Relaxed structures: Pm-3m ZrRu(110) on Pm-3m SrTiO3(110)

3 cells of ZrRu(110) on 2 of SrTiO3(110), with [1-11] along [1-10]; the film is strained by −2.1% and −2.1% in the plane and +2.0% along its normal. The learned potential PET-MAD placed the film on the substrate, for up to three pairs of terminations. DFT then relaxed up to 6 Å on each side of the interface, with the rest of the substrate held and the rest of the film rigid, and the same atoms of each slab alone.

The interface (42 O, 15 Ru, 14 Sr, 14 Ti and 15 Zr atoms), relaxed in r2SCAN+rVV10:
100
Lattice="0 5.5182 0 -7.804 0 0 0 0 43.2" pbc="T T F"
O -5.85 4.438 6.674
O -1.948 4.438 6.674
O -7.802 2.602 7.58
O -3.9 2.602 7.58
Ti -5.852 3.034 7.703
Ti -1.95 3.034 7.703
Sr -7.802 0.075 7.756
Sr -3.901 0.075 7.756
O -5.852 1.203 8.993
O -1.95 1.203 8.993
O -5.854 3.964 9.253
O -1.952 3.964 9.253
Ti -5.851 0.065 10.48
Ti -1.949 0.065 10.48
Sr -7.803 2.793 10.526
Sr -3.901 2.793 10.526
O -3.902 5.502 10.488
O 0 5.502 10.488
O -5.853 1.38 11.873
O -1.951 1.38 11.873
O -5.853 4.139 11.873
O -1.951 4.139 11.873
Sr -3.902 0 13.252
Sr 0 0 13.252
Ti -5.853 2.759 13.252
O -3.902 2.759 13.252
Ti -1.951 2.759 13.252
O 0 2.759 13.252
O -5.853 1.38 14.632
O -1.951 1.38 14.632
O -5.853 4.139 14.632
O -1.951 4.139 14.632
Ti -5.853 0 16.012
O -3.902 0 16.012
Ti -1.951 0 16.012
O 0 0 16.012
Sr -3.902 2.759 16.012
Sr 0 2.759 16.012
O -5.853 1.38 17.391
O -1.951 1.38 17.391
O -5.853 4.139 17.391
O -1.951 4.139 17.391
Sr -3.902 0 18.771
Sr 0 0 18.771
Ti -5.853 2.759 18.771
O -3.902 2.759 18.771
Ti -1.951 2.759 18.771
O 0 2.759 18.771
O -5.85 4.179 20.136
O -5.887 1.432 20.222
O -1.948 4.156 20.195
O -1.911 1.421 20.252
O -3.891 0.066 21.487
Sr -3.877 2.743 21.492
Sr -0.032 2.766 21.474
Ti -5.839 5.514 21.468
Ti -1.973 5.508 21.543
O -7.801 5.469 21.605
O -5.69 4.07 22.859
O -5.796 1.274 23.038
O -2.125 4.094 23.007
O -1.96 1.305 23.17
Sr -7.759 0.033 24.087
O -7.771 2.77 24.124
Ti -5.929 2.768 24.184
Sr -3.96 5.456 24.151
Ti -1.957 2.787 24.4
O -3.931 2.547 24.597
O -5.656 4.159 25.624
O -1.335 4.337 25.72
Zr -4.486 2.339 26.789
Zr -7.217 4.009 26.993
Zr -1.963 0.374 27.103
Ru -2.022 3.056 27.247
Ru -7.138 1.337 27.258
Ru -4.55 5.174 27.257
Zr -5.889 0.438 29.38
Ru -3.282 1.341 29.439
Zr -0.679 2.248 29.433
Ru -5.898 3.197 29.432
Zr -3.329 4.081 29.411
Ru -0.712 4.996 29.447
Zr -1.995 0.412 31.761
Ru -7.197 1.332 31.761
Zr -4.596 2.252 31.761
Ru -1.995 3.171 31.761
Zr -7.197 4.091 31.761
Ru -4.596 5.011 31.761
Zr -5.894 0.413 34.141
Ru -3.296 1.332 34.117
Zr -0.691 2.252 34.141
Ru -5.897 3.171 34.117
Zr -3.292 4.092 34.141
Ru -0.695 5.011 34.117
Ru -7.197 1.329 36.246
Ru -1.994 3.168 36.246
Ru -4.595 5.008 36.246
Zr -1.991 0.415 36.525
Zr -4.593 2.254 36.525
Zr -7.194 4.093 36.525

The strained slab of Pm-3m ZrRu(110) alone (15 Ru and 15 Zr atoms), relaxed in r2SCAN+rVV10:
30
Lattice="0 5.5182 0 -7.804 0 0 0 0 23.04" pbc="T T F"
Zr -1.987 0.443 6.771
Zr -4.588 2.284 6.772
Zr -7.189 4.125 6.77
Ru -7.186 1.372 7.05
Ru -1.981 3.216 7.05
Ru -4.583 5.053 7.05
Zr -5.889 0.448 9.169
Ru -3.286 1.368 9.198
Zr -0.686 2.287 9.17
Ru -5.888 3.207 9.198
Zr -3.287 4.127 9.17
Ru -0.685 5.047 9.198
Zr -1.986 0.448 11.521
Ru -7.189 1.367 11.521
Zr -4.587 2.287 11.521
Ru -1.986 3.207 11.521
Zr -7.189 4.126 11.521
Ru -4.587 5.046 11.521
Zr -5.885 0.448 13.902
Ru -3.287 1.367 13.877
Zr -0.682 2.288 13.902
Ru -5.888 3.207 13.877
Zr -3.284 4.127 13.902
Ru -0.686 5.046 13.877
Ru -7.188 1.365 16.007
Ru -1.985 3.204 16.007
Ru -4.586 5.043 16.007
Zr -1.982 0.45 16.285
Zr -4.584 2.289 16.285
Zr -7.185 4.129 16.285
